Relaxed crystal structures

MnAu2 (I4/mmm), relaxed in r2SCAN:
{"group": "I4/mmm", "cell": {"a": 3.387, "c": 8.754}, "sites": [["Mn", "2a", 0, 0, 0], ["Au", "4e", 0, 0, 0.3396]]}

TaMn3Al2 (I4/mmm), relaxed in r2SCAN:
{"group": "I4/mmm", "cell": {"a": 4.361, "c": 18.348}, "sites": [["Mn", "4d", 0, 0.5, 0.25], ["Mn", "8g", 0, 0.5, 0.0835], ["Ta", "4e", 0, 0, 0.3341], ["Al", "4e", 0, 0, 0.1684], ["Al", "2a", 0, 0, 0], ["Al", "2b", 0, 0, 0.5]]}

TaMn4GaAl2 (I4/mmm), relaxed in r2SCAN:
{"group": "I4/mmm", "cell": {"a": 6.167, "c": 6.139}, "sites": [["Ta", "2a", 0, 0, 0], ["Ga", "2b", 0, 0, 0.5], ["Al", "4c", 0, 0.5, 0], ["Mn", "8f", 0.25, 0.25, 0.25]]}

Ta3Mn8Al5 (I4/mmm), relaxed in r2SCAN:
{"group": "I4/mmm", "cell": {"a": 6.152, "c": 12.318}, "sites": [["Al", "2a", 0, 0, 0], ["Ta", "2b", 0, 0, 0.5], ["Ta", "4d", 0, 0.5, 0.25], ["Al", "4c", 0, 0.5, 0], ["Al", "4e", 0, 0, 0.2537], ["Mn", "16m", 0.2482, 0.2482, 0.1251]]}

Ti3Mn8Al5 (I4/mmm), relaxed in r2SCAN:
{"group": "I4/mmm", "cell": {"a": 6.1, "c": 12.227}, "sites": [["Al", "2a", 0, 0, 0], ["Ti", "2b", 0, 0, 0.5], ["Ti", "4d", 0, 0.5, 0.25], ["Al", "4c", 0, 0.5, 0], ["Al", "4e", 0, 0, 0.2542], ["Mn", "16m", 0.248, 0.248, 0.1251]]}

Nb3Mn8Al5 (I4/mmm), relaxed in r2SCAN:
{"group": "I4/mmm", "cell": {"a": 6.182, "c": 12.43}, "sites": [["Al", "2a", 0, 0, 0], ["Nb", "2b", 0, 0, 0.5], ["Nb", "4d", 0, 0.5, 0.25], ["Al", "4c", 0, 0.5, 0], ["Al", "4e", 0, 0, 0.2541], ["Mn", "16m", 0.2478, 0.2478, 0.1252]]}

Nb3Mn8Zn2Al3 (I4/mmm), relaxed in r2SCAN:
{"group": "I4/mmm", "cell": {"a": 6.189, "c": 12.358}, "sites": [["Al", "2a", 0, 0, 0], ["Nb", "2b", 0, 0, 0.5], ["Nb", "4d", 0, 0.5, 0.25], ["Zn", "4c", 0, 0.5, 0], ["Al", "4e", 0, 0, 0.2539], ["Mn", "16m", 0.2481, 0.2481, 0.1241]]}

Mn8Zn5Al3 (I4/mmm), relaxed in r2SCAN:
{"group": "I4/mmm", "cell": {"a": 6.128, "c": 12.088}, "sites": [["Zn", "2a", 0, 0, 0], ["Al", "2b", 0, 0, 0.5], ["Al", "4d", 0, 0.5, 0.25], ["Zn", "4c", 0, 0.5, 0], ["Zn", "4e", 0, 0, 0.2526], ["Mn", "16m", 0.2477, 0.2477, 0.1244]]}

Ta3Mn8Al5 (Pm-3m), relaxed in r2SCAN:
{"group": "Pm-3m", "cell": {"a": 6.15}, "sites": [["Al", "1a", 0, 0, 0], ["Ta", "3c", 0, 0.5, 0.5], ["Al", "1b", 0.5, 0.5, 0.5], ["Al", "3d", 0.5, 0, 0], ["Mn", "8g", 0.2503, 0.2503, 0.2503]]}

Ta3Mn8Al5 (P4/mmm), relaxed in r2SCAN:
{"group": "P4/mmm", "cell": {"a": 4.355, "c": 12.238}, "sites": [["Al", "1a", 0, 0, 0], ["Al", "1c", 0.5, 0.5, 0], ["Ta", "2g", 0, 0, 0.2478], ["Al", "2h", 0.5, 0.5, 0.2518], ["Al", "1b", 0, 0, 0.5], ["Ta", "1d", 0.5, 0.5, 0.5], ["Mn", "4i", 0, 0.5, 0.1244], ["Mn", "4i", 0, 0.5, 0.3747]]}
